Relaxed crystal structures

CaEu2BN3 (P4/mmm), relaxed in r2SCAN:
{"group": "P4/mmm", "cell": {"a": 3.701, "c": 7.922}, "sites": [["Ca", "1a", 0, 0, 0], ["Eu", "2h", 0.5, 0.5, 0.2888], ["B", "1b", 0, 0, 0.5], ["N", "1c", 0.5, 0.5, 0], ["N", "2g", 0, 0, 0.3284]]}

CaMgIr4B4 (F222), relaxed in r2SCAN:
{"group": "F222", "cell": {"a": 5.735, "b": 9.168, "c": 10.842}, "sites": [["Ca", "4a", 0, 0, 0], ["Mg", "4c", 0.25, 0.25, 0.25], ["Ir", "8g", 0, 0, 0.37], ["Ir", "8h", 0.25, 0.25, 0.6231], ["B", "8f", 0, 0.3224, 0], ["B", "8i", 0.25, 0.57, 0.25]]}

CaIr4ZnB4 (F222), relaxed in r2SCAN:
{"group": "F222", "cell": {"a": 5.744, "b": 9.093, "c": 10.816}, "sites": [["Ca", "4a", 0, 0, 0], ["Zn", "4c", 0.25, 0.25, 0.25], ["Ir", "8g", 0, 0, 0.3687], ["Ir", "8h", 0.25, 0.25, 0.623], ["B", "8f", 0, 0.3218, 0], ["B", "8i", 0.25, 0.5684, 0.25]]}

LiCaIr4B4 (F222), relaxed in r2SCAN:
{"group": "F222", "cell": {"a": 5.998, "b": 9.055, "c": 10.482}, "sites": [["Ca", "4a", 0, 0, 0], ["Li", "4c", 0.25, 0.25, 0.25], ["Ir", "8g", 0, 0, 0.3677], ["Ir", "8h", 0.25, 0.25, 0.6199], ["B", "8f", 0, 0.3196, 0], ["B", "8i", 0.25, 0.5669, 0.25]]}

CaScIr4B4 (F222), relaxed in r2SCAN:
{"group": "F222", "cell": {"a": 5.773, "b": 9.185, "c": 10.771}, "sites": [["Ca", "4a", 0, 0, 0], ["Sc", "4c", 0.25, 0.25, 0.25], ["Ir", "8g", 0, 0, 0.3707], ["Ir", "8h", 0.25, 0.25, 0.6224], ["B", "8f", 0, 0.32, 0], ["B", "8i", 0.25, 0.57, 0.25]]}

CaYIr4B4 (F222), relaxed in r2SCAN:
{"group": "F222", "cell": {"a": 5.91, "b": 9.264, "c": 10.67}, "sites": [["Ca", "4a", 0, 0, 0], ["Y", "4c", 0.25, 0.25, 0.25], ["Ir", "8g", 0, 0, 0.3706], ["Ir", "8h", 0.25, 0.25, 0.6201], ["B", "8f", 0, 0.3197, 0], ["B", "8i", 0.25, 0.5719, 0.25]]}

CaLuIr4B4 (F222), relaxed in r2SCAN:
{"group": "F222", "cell": {"a": 5.811, "b": 9.231, "c": 10.784}, "sites": [["Ca", "4a", 0, 0, 0], ["Lu", "4c", 0.25, 0.25, 0.25], ["Ir", "8g", 0, 0, 0.3709], ["Ir", "8h", 0.25, 0.25, 0.6217], ["B", "8f", 0, 0.3204, 0], ["B", "8i", 0.25, 0.5708, 0.25]]}

CaIrPtB2 (F222), relaxed in r2SCAN:
{"group": "F222", "cell": {"a": 5.865, "b": 9.329, "c": 10.898}, "sites": [["Ca", "4a", 0, 0, 0], ["Ca", "4c", 0.25, 0.25, 0.25], ["Ir", "8g", 0, 0, 0.3708], ["Pt", "8h", 0.25, 0.25, 0.6217], ["B", "8f", 0, 0.3288, 0], ["B", "8i", 0.25, 0.5614, 0.25]]}

CaIr4CdB4 (F222), relaxed in r2SCAN:
{"group": "F222", "cell": {"a": 5.718, "b": 9.211, "c": 10.88}, "sites": [["Ca", "4a", 0, 0, 0], ["Cd", "4c", 0.25, 0.25, 0.25], ["Ir", "8g", 0, 0, 0.3699], ["Ir", "8h", 0.25, 0.25, 0.6231], ["B", "8f", 0, 0.323, 0], ["B", "8i", 0.25, 0.5712, 0.25]]}
